Relaxed structures from a DFT study of interstitial O near the interface of amorphous HfO2 on amorphous InGaZn4O7

They can include metastable forms and reference structures, such as a clean host or a free molecule. Learned potentials proposed many of the starting structures, and made any amorphous part.

A periodic cell (Ga11Hf40In11O158Zn44, charge -1, net moment 1 μB), relaxed in r2SCAN:
264
Lattice="11 0 0 0 11 0 0 0 26.5684" pbc="T T T"
O 4.385 8.603 0.146
O 10.945 7.111 0.557
O 2.941 6.467 0.68
In 1.466 2.51 0.844
O 6.768 8.956 0.917
O 9.71 9.49 0.867
Zn 7.344 7.098 1.115
Zn 0.141 10.781 1.052
O 6.175 5.538 1.312
Zn 5.911 1.782 1.433
O 1.867 9.959 1.418
O 1.278 4.468 1.478
Zn 2.863 8.355 1.476
O 5.175 10.97 1.518
In 7.985 10.497 1.593
O 10.862 1.564 2.011
Zn 4.435 6.011 1.977
Zn 3.323 0.052 2.122
Zn 10.168 7.928 2.178
O 7.812 1.437 2.3
O 2.631 1.85 2.462
Zn 5.535 9.13 2.517
O 5.419 3.227 2.588
O 8.911 4.121 2.668
Zn 6.938 4.365 2.687
Ga 9.309 2.357 2.77
O 8.431 7.254 2.762
O 4.239 7.787 2.882
Zn 1.481 5.176 3.216
O 3.463 5.401 3.597
O 0.125 6.508 3.643
O 7.044 9.96 3.572
Zn 0.993 1.837 3.71
In 3.741 3.203 3.733
O 10.287 9.184 3.879
O 3.982 10.564 3.971
In 9.05 5.719 4.11
Zn 5.768 0.227 4.381
O 1.725 3.52 4.423
O 9.991 1.874 4.496
O 2.199 8.355 4.549
Zn 8.228 8.739 4.477
O 7.093 4.898 4.603
Ga 3.611 7.017 4.624
Zn 10.171 10.942 4.711
Ga 0.413 7.96 4.753
O 5.015 2.045 5.021
O 1.283 0.295 5.085
Ga 2.749 10.029 5.156
Zn 6.386 3.342 5.412
O 8.322 7.217 5.623
O 5.058 7.369 5.706
O 10.053 4.955 5.848
Zn 1.05 4.693 5.889
Zn 9.566 3.056 6.1
Zn 6.55 6.157 6.088
O 8.899 10.354 6.058
O 2.406 6.089 6.197
O 5.982 10.824 6.361
Ga 1.202 1.355 6.639
O 7.768 2.356 6.583
O 0.115 7.949 6.56
Zn 4.71 1.338 6.789
O 5.355 4.442 6.835
Zn 5.338 8.955 6.799
Ga 7.681 0.466 6.888
O 0.476 3.005 6.904
O 3.298 9.485 6.867
In 9.473 6.593 7.304
O 2.874 1.131 7.377
Zn 3.755 5.315 7.438
Zn 10.218 9.585 7.357
Zn 2.017 7.665 7.524
O 0.08 0.337 7.692
O 7.586 5.639 7.857
In 6.618 3.662 8.356
O 6.298 8.347 8.388
Ga 2.716 10.436 8.466
O 5.231 2.032 8.551
O 7.654 0.209 8.691
Zn 0.695 3.947 8.663
O 10.72 5.611 8.704
O 3.52 6.903 8.735
O 9.408 8.402 8.72
O 2.659 4.194 8.848
O 1.476 9.083 8.821
Zn 3.29 2.369 9.186
Ga 0.288 0.938 9.441
Zn 5.8 0.484 9.549
O 8.26 3.216 9.545
In 6.76 6.496 9.565
Zn 4.607 8.314 9.623
O 4.238 10.238 9.615
O 2.097 0.712 9.787
In 7.742 9.364 9.804
O 0.07 2.649 9.902
O 5.381 4.925 10.003
In 10.944 8.95 10.269
O 10.128 10.896 10.342
In 3.282 5.58 10.396
Ga 10.301 5.916 10.444
Zn 8.163 1.499 10.481
O 8.457 6.149 10.844
O 6.247 8.056 10.902
O 6.957 0.014 11.09
O 3.885 2.217 11.069
O 0.557 7.125 11.05
O 7.092 2.965 11.431
Zn 5.306 3.495 11.448
In 3.341 0.061 11.53
O 9.019 8.88 11.492
Zn 8.407 4.327 11.624
O 3.752 7.324 11.583
O 10.431 4.599 11.749
Zn 10.747 2.666 11.791
O 1.581 9.912 11.97
Zn 2.054 8.056 12.117
O 2.391 4.779 12.165
Zn 9.468 10.648 12.21
O 9.161 1.577 12.335
Zn 2.628 2.767 12.435
Zn 8.29 7.414 12.504
Ga 5.202 8.041 12.538
O 4.755 9.837 12.602
Zn 6.416 10.874 12.939
O 0.98 1.892 13.051
Zn 0.567 5.535 13.063
O 5.077 4.098 13.319
O 6.535 7.052 13.402
O 3.728 1.005 13.473
O 8.261 4.183 13.666
O 1.443 7.199 13.736
Zn 1.046 10.92 13.712
Ga 8.269 2.33 13.813
Zn 3.426 5.049 13.849
O 6.553 1.64 13.903
O 9.549 6.724 13.874
O 10.21 10.022 13.894
Zn 6.529 5.117 13.958
Zn 10.748 8.176 14.295
O 7.149 9.622 14.284
O 2.889 3.202 14.459
Zn 4.082 10.312 14.579
Hf 4.788 2.262 14.723
O 10.967 4.378 14.672
O 4.489 8.187 14.65
O 2.2 9.798 14.924
Hf 1.062 2.728 15.047
O 9.299 1.612 15.199
Hf 9.273 5.306 15.336
Hf 2.567 7.767 15.414
Hf 8.729 10.38 15.362
Hf 6.495 7.877 15.505
O 3.017 5.797 15.57
O 7.246 5.941 15.623
O 0.928 0.886 15.656
O 4.74 0.706 16.051
O 5.04 3.783 16.123
O 0.615 7.997 16.128
O 8.446 8.387 16.107
O 8.199 3.84 16.315
O 7.531 0.489 16.568
O 10.207 10.046 16.645
O 1.812 3.32 16.864
Hf 1.282 10.296 16.881
O 5.361 6.579 17.029
O 5.832 9.122 16.981
Hf 8.727 2.108 17.225
Hf 3.359 4.638 17.228
O 9.802 6.064 17.156
O 2.876 8.76 17.209
Hf 6.58 4.742 17.394
Hf 10.056 8.068 17.443
Hf 5.835 0.079 17.675
O 1.93 0.689 18.12
O 10.253 3.533 18.083
Hf 4.458 7.925 18.199
O 10.129 1.054 18.325
O 7.213 2.84 18.343
O 2.988 6.244 18.428
Hf 0.893 2.298 18.545
O 4.891 4.29 18.578
O 0.3 9.385 18.648
O 7.665 5.823 18.779
O 8.727 8.649 18.927
O 7.465 0.252 19.038
O 4.728 9.873 18.98
O 5.067 1.484 19.23
Hf 9.56 5.119 19.199
O 2.318 3.799 19.253
O 0.297 6.839 19.38
Hf 9.339 10.597 19.573
O 5.606 7.412 19.851
Hf 4.184 3.217 20.132
Hf 1.829 5.662 20.154
Hf 7.195 1.97 20.316
Hf 7.641 7.662 20.303
O 8.636 3.624 20.383
Hf 1.038 8.748 20.382
O 0.618 1.985 20.544
O 2.378 10.292 20.579
Hf 4.338 10.95 20.575
O 2.707 7.56 20.731
O 10.927 4.657 20.759
O 8.966 1.106 20.86
O 8.968 6.391 20.963
O 5.896 3.388 21.142
O 10.86 10.325 21.062
O 3.322 1.646 21.218
O 3.575 4.987 21.245
O 8.336 9.5 21.299
O 6.146 0.505 21.447
Hf 9.99 2.73 21.584
Hf 4.677 7.348 21.693
Hf 1.569 0.696 21.861
O 4.697 9.421 21.908
O 10.946 7.966 22.078
O 6.697 7.965 22.172
O 1.389 5.897 22.356
Hf 10.204 5.883 22.5
O 7.868 2.523 22.693
O 5.757 5.861 22.659
Hf 6.588 10.019 22.718
Hf 9.878 9.85 22.858
O 10.822 1.128 22.963
O 1.723 3.216 22.958
Hf 6.543 4.045 22.997
O 1.62 9.711 23.03
O 10.295 3.921 23.222
Hf 2.941 4.639 23.182
O 3.576 7.259 23.397
O 8.275 5.463 23.469
Hf 1.549 7.696 23.456
O 4.622 3.459 23.648
O 8.273 10.864 23.572
O 2.35 0.968 23.808
O 8.835 8.24 23.785
Hf 7.098 7.059 24.107
O 5.72 0.581 24.245
Hf 0.529 2.445 24.496
O 10.961 6.71 24.489
O 6.059 8.876 24.515
Hf 7.756 1.486 24.667
O 10.761 9.671 24.757
Hf 4.058 1.857 24.864
Zn 9.133 4.121 24.921
O 2.46 5.648 24.889
O 7.174 3.554 24.996
Hf 1.83 10.407 25.035
O 9.538 2.077 25.131
O 5.589 6.096 25.267
O 2.133 8.383 25.289
Hf 3.9 7.14 25.499
O 2.393 2.903 25.581
Hf 9.844 8.086 25.649
O 3.661 0.006 25.779
O 10.98 4.091 25.751
O 8.182 6.988 25.917
O 0.809 0.876 26.056
Hf 5.559 10.165 26.073
O 7.285 0.37 26.324
Zn 5.895 4.38 26.279
O 5.092 2.586 26.393
Hf 1.081 5.636 26.415

A periodic cell (Ga11Hf40In11O158Zn44, charge -1, net moment 1 μB), relaxed in r2SCAN:
264
Lattice="11 0 0 0 11 0 0 0 26.5684" pbc="T T T"
O 4.39 8.589 0.153
O 10.94 7.099 0.563
O 2.938 6.46 0.678
In 1.447 2.506 0.841
O 6.769 8.948 0.922
O 9.706 9.481 0.872
Zn 7.333 7.087 1.113
Zn 0.14 10.773 1.052
O 6.163 5.532 1.318
Zn 5.891 1.769 1.434
O 1.267 4.466 1.476
Zn 2.852 8.35 1.462
O 1.857 9.952 1.45
O 5.156 10.956 1.52
In 7.98 10.495 1.591
O 10.841 1.561 2.023
Zn 4.425 6.016 1.984
Zn 3.312 0.049 2.147
Zn 10.152 7.918 2.179
O 7.794 1.434 2.297
O 2.608 1.847 2.468
Zn 5.523 9.127 2.504
O 5.387 3.225 2.573
O 8.882 4.126 2.675
Zn 6.905 4.355 2.706
Ga 9.285 2.362 2.769
O 8.409 7.255 2.78
O 4.221 7.797 2.891
Zn 1.468 5.189 3.205
O 3.448 5.41 3.604
O 0.105 6.519 3.648
O 7.021 9.959 3.579
Zn 0.97 1.838 3.716
In 3.721 3.205 3.73
O 10.236 9.186 3.901
O 3.955 10.607 4.014
In 9.023 5.719 4.12
Zn 5.76 0.216 4.41
O 1.702 3.529 4.413
O 9.939 1.892 4.509
Zn 8.188 8.713 4.464
O 7.07 4.894 4.624
Ga 3.585 7.032 4.631
O 2.174 8.378 4.559
Zn 10.112 10.955 4.703
Ga 0.391 7.974 4.76
O 5.017 2.065 5.028
O 1.224 0.295 5.099
Ga 2.715 10.049 5.181
Zn 6.355 3.368 5.479
O 8.263 7.217 5.659
O 5.032 7.391 5.718
Zn 1.031 4.707 5.872
O 10.028 4.98 5.858
Zn 9.539 3.082 6.107
Zn 6.509 6.161 6.107
O 8.848 10.411 6.075
O 2.368 6.116 6.187
O 5.974 10.846 6.409
O 0.082 7.974 6.568
Ga 1.132 1.355 6.652
O 7.745 2.431 6.717
Zn 4.638 1.322 6.762
Zn 5.3 8.963 6.836
Ga 7.657 0.52 6.942
O 0.451 3.026 6.884
O 5.313 4.51 6.857
O 3.272 9.498 6.891
In 9.439 6.605 7.319
Zn 10.167 9.61 7.327
O 2.813 1.119 7.359
Zn 3.697 5.365 7.455
Zn 1.989 7.724 7.527
O -0.001 0.364 7.726
O 7.583 5.587 7.945
In 6.509 3.708 8.423
O 6.252 8.357 8.432
O 5.156 2.046 8.495
Ga 2.688 10.499 8.487
Zn 0.663 3.978 8.645
O 10.69 5.652 8.713
O 3.452 6.945 8.735
O 9.344 8.455 8.705
O 7.699 0.304 8.761
O 1.426 9.174 8.809
O 2.609 4.212 8.875
Zn 3.282 2.42 9.237
Ga 0.241 0.977 9.464
Zn 5.755 0.603 9.6
In 6.753 6.506 9.639
O 4.206 10.28 9.629
O 10.772 2.688 9.749
Zn 4.564 8.334 9.685
O 2.056 0.834 9.808
In 7.667 9.394 9.837
O 5.302 5.007 10.048
In 10.882 8.982 10.211
O 7.238 3.167 10.335
In 3.265 5.632 10.414
Zn 8.241 1.419 10.487
Ga 10.31 5.983 10.467
O 10.115 10.971 10.485
O 8.451 6.048 10.874
O 0.579 7.212 11.001
O 6.262 8.087 10.953
O 6.877 0.071 11.098
O 4.026 2.19 11.083
Zn 5.547 3.445 11.393
In 3.404 0.076 11.545
O 3.759 7.447 11.538
O 9.001 8.819 11.454
Zn 10.909 2.766 11.683
Zn 8.51 4.191 11.677
O 10.573 4.683 11.72
O 9.061 2.271 12.043
O 1.65 9.972 11.97
O 2.449 4.762 12.143
Zn 2.032 8.108 12.114
Zn 9.593 10.486 12.305
Zn 2.721 2.742 12.463
Zn 8.263 7.348 12.501
Ga 5.203 8.054 12.611
O 4.875 9.91 12.68
O 0.973 1.924 12.997
Zn 6.573 10.87 13.024
Zn 0.708 5.482 13.066
O 5.076 4.063 13.212
O 6.513 6.969 13.386
O 3.618 0.975 13.502
O 8.419 0.325 13.55
O 8.213 4.175 13.66
O 1.528 7.161 13.715
Zn 1.163 10.871 13.733
O 6.474 1.848 13.783
Ga 8.364 2.249 13.817
Zn 3.453 5.007 13.851
O 9.479 6.701 13.896
O 10.403 9.826 13.943
Zn 6.498 5.062 13.964
Zn 10.81 7.999 14.317
O 2.837 3.188 14.446
O 7 9.435 14.37
O 4.484 8.092 14.599
Zn 4.14 10.287 14.606
Hf 4.749 2.268 14.712
O 0.051 4.504 14.665
Hf 0.901 2.677 15.014
O 2.29 9.718 14.953
O 9.675 2.106 15.232
Hf 9.265 5.238 15.306
Hf 8.726 10.182 15.293
Hf 2.593 7.705 15.446
Hf 6.455 7.779 15.526
O 1.02 0.8 15.581
O 3.034 5.737 15.568
O 7.206 5.88 15.634
O 4.834 0.665 15.995
O 5.01 3.762 16.101
O 8.451 8.276 16.111
O 0.651 7.91 16.153
O 7.675 0.516 16.415
O 8.15 3.851 16.356
O 10.224 9.988 16.618
O 1.748 3.263 16.825
Hf 1.295 10.251 16.861
O 5.332 6.564 17.044
O 5.862 9.085 16.996
Hf 8.8 2.117 17.183
Hf 3.317 4.564 17.21
O 9.791 6.011 17.159
O 2.885 8.721 17.241
Hf 6.569 4.725 17.403
Hf 10.069 8.011 17.436
Hf 5.917 0.042 17.634
O 1.946 0.652 18.093
O 10.258 3.504 18.12
Hf 4.455 7.907 18.226
O 10.175 1.015 18.29
O 7.242 2.792 18.327
O 2.969 6.187 18.401
Hf 0.909 2.258 18.534
O 4.873 4.238 18.553
O 0.296 9.363 18.653
O 7.65 5.802 18.793
O 8.745 8.614 18.921
O 4.755 9.881 18.941
O 7.513 0.206 18.955
O 5.104 1.459 19.211
O 2.324 3.756 19.227
Hf 9.552 5.097 19.194
O 0.306 6.819 19.379
Hf 9.385 10.562 19.534
O 5.621 7.4 19.858
Hf 4.196 3.187 20.122
Hf 1.845 5.633 20.125
Hf 7.205 1.945 20.266
Hf 7.655 7.646 20.301
O 8.625 3.61 20.394
Hf 1.054 8.717 20.371
O 0.629 1.958 20.544
Hf 4.356 10.93 20.546
O 2.394 10.26 20.562
O 2.746 7.534 20.674
O 8.977 1.083 20.81
O 10.931 4.634 20.756
O 8.981 6.373 20.96
O 5.913 3.354 21.128
O 10.879 10.3 21.055
O 3.332 1.615 21.199
O 3.581 4.954 21.224
O 8.355 9.479 21.29
O 6.174 0.468 21.408
Hf 9.99 2.7 21.57
Hf 4.687 7.34 21.693
Hf 1.579 0.661 21.846
O 4.705 9.408 21.895
O 10.955 7.949 22.081
O 6.707 7.951 22.175
O 1.405 5.895 22.343
Hf 10.224 5.852 22.48
O 7.888 2.494 22.699
O 5.76 5.84 22.656
Hf 6.592 10.008 22.712
Hf 9.878 9.83 22.843
O 10.829 1.104 22.952
O 1.746 3.22 22.967
Hf 6.562 4.021 22.978
O 1.645 9.69 23.025
O 10.308 3.893 23.213
Hf 2.966 4.64 23.171
O 3.575 7.246 23.389
O 8.286 5.445 23.46
Hf 1.544 7.679 23.467
O 4.637 3.441 23.638
O 8.279 10.845 23.568
O 2.344 0.962 23.8
O 8.835 8.226 23.788
Hf 7.106 7.038 24.102
O 5.726 0.56 24.227
Hf 0.543 2.429 24.482
O 10.965 6.687 24.498
O 6.051 8.852 24.515
Hf 7.764 1.472 24.66
O 10.773 9.646 24.744
Hf 4.059 1.847 24.854
Zn 9.144 4.101 24.908
O 2.468 5.638 24.887
O 7.181 3.541 24.988
Hf 1.832 10.396 25.025
O 9.548 2.058 25.127
O 5.593 6.081 25.267
O 2.139 8.373 25.297
Hf 3.908 7.131 25.495
O 2.401 2.878 25.588
Hf 9.844 8.072 25.646
O 10.992 4.071 25.748
O 3.665 10.989 25.762
O 8.181 6.975 25.92
O 0.811 0.858 26.059
Hf 5.559 10.15 26.064
O 7.28 0.354 26.32
Zn 5.9 4.367 26.275
O 5.103 2.568 26.38
Hf 1.08 5.63 26.405

A periodic cell (Ga11Hf40In11O158Zn44), relaxed in r2SCAN:
264
Lattice="11 0 0 0 11 0 0 0 26.5684" pbc="T T T"
O 4.4 8.576 0.122
O 10.944 7.09 0.555
O 2.95 6.442 0.659
In 1.47 2.503 0.837
O 6.774 8.939 0.918
O 9.717 9.471 0.88
Zn 7.344 7.082 1.111
Zn 0.142 10.771 1.051
O 6.176 5.526 1.314
Zn 5.903 1.764 1.432
Zn 2.869 8.342 1.44
O 1.879 9.951 1.387
O 1.276 4.46 1.472
O 5.175 10.948 1.512
In 7.986 10.486 1.586
O 10.856 1.556 2.02
Zn 4.43 5.997 1.973
Zn 3.326 0.04 2.125
Zn 10.163 7.906 2.182
O 7.804 1.424 2.293
O 2.627 1.838 2.46
Zn 5.535 9.119 2.509
O 5.397 3.218 2.572
O 8.894 4.111 2.679
Zn 6.919 4.345 2.701
Ga 9.297 2.347 2.771
O 8.42 7.242 2.783
O 4.229 7.784 2.873
Zn 1.473 5.166 3.212
O 3.454 5.397 3.6
O 7.038 9.945 3.58
Zn 0.985 1.826 3.703
In 3.736 3.192 3.733
O 0.114 6.501 3.651
O 10.256 9.169 3.909
O 3.976 10.581 3.992
In 9.038 5.701 4.12
Zn 5.774 0.208 4.399
O 1.717 3.506 4.43
O 9.954 1.873 4.512
Zn 8.206 8.693 4.461
O 7.081 4.88 4.622
Ga 3.6 7.023 4.612
O 2.186 8.359 4.553
Zn 10.139 10.937 4.716
Ga 0.405 7.952 4.765
O 5.034 2.053 5.033
O 1.266 0.295 5.081
Ga 2.736 10.03 5.162
Zn 6.371 3.358 5.483
O 8.271 7.198 5.67
O 5.036 7.375 5.716
Zn 1.044 4.687 5.894
O 10.043 4.959 5.86
Zn 9.561 3.063 6.104
Zn 6.52 6.146 6.091
O 8.881 10.389 6.091
O 2.377 6.097 6.198
O 5.988 10.828 6.399
Ga 1.189 1.359 6.626
O 0.101 7.95 6.575
O 7.765 2.42 6.73
Zn 4.683 1.316 6.777
Zn 5.305 8.952 6.825
Ga 7.675 0.5 6.925
O 0.468 3.006 6.918
O 5.348 4.494 6.879
O 3.271 9.492 6.885
In 9.463 6.586 7.319
O 2.858 1.131 7.38
Zn 3.72 5.344 7.431
Zn 10.197 9.584 7.356
Zn 2.001 7.695 7.539
O 0.086 0.327 7.689
O 7.618 5.55 7.972
In 6.578 3.68 8.436
O 6.259 8.349 8.432
O 5.223 2.038 8.523
Ga 2.672 10.479 8.475
O 7.688 0.285 8.738
Zn 0.64 3.916 8.703
O 10.698 5.606 8.714
O 3.492 6.906 8.735
O 9.379 8.417 8.732
O 1.451 9.127 8.849
O 2.598 4.173 8.887
Zn 3.315 2.391 9.208
Ga 0.242 0.977 9.418
Zn 5.757 0.528 9.587
In 6.747 6.505 9.615
O 4.191 10.26 9.623
Zn 4.568 8.32 9.682
O 2.047 0.832 9.807
O 10.653 2.642 9.794
In 7.703 9.376 9.811
O 5.358 4.94 10.063
In 10.911 8.997 10.287
Zn 8.259 1.385 10.441
O 7.37 3.159 10.429
In 3.297 5.571 10.392
Ga 10.3 5.963 10.449
O 10.094 10.96 10.372
O 8.459 6.132 10.869
O 0.551 7.167 11.038
O 6.276 8.059 10.963
O 6.907 0.027 11.086
O 4.037 2.172 11.071
Zn 5.568 3.386 11.389
In 3.35 0.052 11.531
O 3.772 7.358 11.53
O 9.001 8.933 11.486
Zn 8.468 4.294 11.645
O 10.5 4.598 11.696
Zn 10.699 2.648 11.756
O 1.578 9.925 11.934
O 2.452 4.755 12.15
Zn 2.069 8.075 12.068
Zn 9.449 10.701 12.245
O 9.039 1.646 12.344
Zn 2.686 2.741 12.384
Zn 8.241 7.468 12.479
Ga 5.188 8.009 12.601
O 4.752 9.819 12.618
Zn 6.443 10.792 12.944
O 0.976 1.904 12.954
Zn 0.677 5.498 13.001
O 5.157 3.989 13.243
O 6.535 6.971 13.417
O 3.642 0.96 13.488
O 8.29 4.147 13.575
O 1.506 7.18 13.678
Zn 1.095 10.923 13.69
O 6.497 1.602 13.76
Zn 3.509 4.986 13.831
O 9.585 6.797 13.784
O 10.254 10.015 13.85
Ga 8.215 2.301 13.966
Zn 6.558 5.045 13.952
Zn 10.852 8.191 14.234
O 7.219 9.51 14.226
O 2.871 3.177 14.399
O 10.979 4.401 14.601
O 4.517 8.124 14.608
Zn 4.079 10.252 14.566
Hf 4.759 2.21 14.688
O 2.196 9.728 14.901
Hf 1.037 2.709 14.981
O 9.336 1.509 15.226
Hf 9.375 5.466 15.256
Hf 8.784 10.251 15.337
Hf 2.582 7.708 15.401
O 3.019 5.743 15.527
Hf 6.537 7.776 15.513
O 0.995 0.857 15.588
O 7.315 5.811 15.617
O 7.328 3.206 15.85
O 4.768 0.643 16.009
O 4.863 3.726 16.111
O 0.638 7.82 16.088
O 8.498 8.256 16.092
O 8.572 3.801 16.353
O 7.54 0.333 16.496
O 10.304 9.914 16.565
O 1.72 3.316 16.809
O 5.857 9.068 16.94
Hf 1.342 10.289 16.867
O 5.391 6.547 16.969
O 9.86 5.987 17.148
Hf 3.295 4.594 17.205
O 2.907 8.749 17.179
Hf 8.7 1.919 17.294
Hf 6.537 4.642 17.363
Hf 10.157 7.994 17.48
Hf 5.852 0.026 17.629
O 2.001 0.693 18.072
O 10.206 0.927 18.248
O 10.213 3.419 18.195
Hf 4.484 7.882 18.168
O 7.299 2.922 18.389
O 3.001 6.241 18.391
Hf 0.91 2.273 18.517
O 4.881 4.284 18.542
O 0.356 9.382 18.635
O 7.651 5.791 18.724
O 7.577 0.392 18.913
O 8.745 8.657 18.883
O 4.779 9.838 18.953
O 5.1 1.468 19.186
O 2.325 3.788 19.187
Hf 9.499 5.048 19.196
O 0.323 6.872 19.335
Hf 9.383 10.565 19.582
O 5.616 7.391 19.827
Hf 4.193 3.195 20.102
Hf 1.832 5.655 20.123
Hf 7.226 1.994 20.348
Hf 7.653 7.66 20.264
Hf 1.073 8.738 20.38
O 0.668 1.962 20.517
O 8.62 3.659 20.491
Hf 4.369 10.939 20.536
O 2.409 10.281 20.566
O 10.943 4.658 20.728
O 2.727 7.536 20.714
O 9.02 1.129 20.818
O 8.984 6.396 20.916
O 5.885 3.391 21.124
O 10.885 10.312 21.055
O 3.358 1.629 21.2
O 3.549 4.936 21.216
O 8.354 9.502 21.256
O 6.192 0.468 21.383
Hf 10.064 2.724 21.564
Hf 4.694 7.353 21.681
Hf 1.605 0.679 21.863
O 4.716 9.421 21.886
O 10.96 7.949 22.065
O 6.723 7.958 22.143
O 1.392 5.88 22.337
Hf 10.199 5.876 22.476
O 5.752 5.859 22.637
O 7.804 2.467 22.679
Hf 6.607 10.007 22.7
O 10.841 1.119 22.94
O 1.71 3.174 22.925
Hf 9.909 9.832 22.863
Hf 6.543 4.04 22.987
O 1.612 9.694 23.026
O 10.295 3.913 23.206
Hf 2.926 4.603 23.155
O 8.277 5.457 23.436
O 3.587 7.266 23.381
Hf 1.557 7.669 23.453
O 8.294 10.847 23.55
O 4.622 3.448 23.635
O 2.367 0.943 23.806
O 8.854 8.224 23.767
Hf 7.111 7.05 24.09
O 5.73 0.558 24.214
Hf 0.532 2.421 24.494
O 10.964 6.693 24.482
O 6.076 8.861 24.493
Hf 7.755 1.47 24.645
O 10.765 9.666 24.764
Hf 4.072 1.843 24.855
Zn 9.144 4.105 24.908
O 2.457 5.638 24.856
O 7.194 3.55 24.981
Hf 1.844 10.387 25.043
O 9.544 2.057 25.103
O 5.606 6.075 25.248
O 2.135 8.361 25.287
Hf 3.913 7.112 25.477
O 2.403 2.89 25.566
Hf 9.852 8.07 25.647
O 10.989 4.072 25.74
O 3.678 10.991 25.771
O 8.185 6.982 25.907
O 0.818 0.866 26.056
Hf 5.57 10.143 26.058
O 7.291 0.344 26.306
Zn 5.915 4.367 26.275
O 5.119 2.567 26.375
Hf 1.088 5.624 26.4
